Relaxed crystal structures

CaAgO2 (C2/m), relaxed in r2SCAN:
{"group": "C2/m", "cell": {"a": 6.82, "b": 9.201, "c": 3.403, "beta": 91.44}, "sites": [["Ca", "4e", 0.25, 0.25, 0], ["Ag", "2c", 0, 0, 0.5], ["Ag", "2d", 0, 0.5, 0.5], ["O", "4h", 0, 0.2291, 0.5], ["O", "4i", 0.2501, 0, 0.8632]]}

CaAgO2 (C2/m), relaxed in HSEsol:
{"group": "C2/m", "cell": {"a": 6.755, "b": 9.163, "c": 3.376, "beta": 91.5}, "sites": [["Ca", "4e", 0.25, 0.25, 0], ["Ag", "2c", 0, 0, 0.5], ["Ag", "2d", 0, 0.5, 0.5], ["O", "4h", 0, 0.2209, 0.5], ["O", "4i", 0.2459, 0, 0.8499]]}

CaAuO2 (C2/m), relaxed in r2SCAN:
{"group": "C2/m", "cell": {"a": 6.836, "b": 9.541, "c": 3.443, "beta": 89.89}, "sites": [["Ca", "4e", 0.25, 0.25, 0], ["Au", "2c", 0, 0, 0.5], ["Au", "2d", 0, 0.5, 0.5], ["O", "4h", 0, 0.2136, 0.5], ["O", "4i", 0.2499, 0, 0.8168]]}
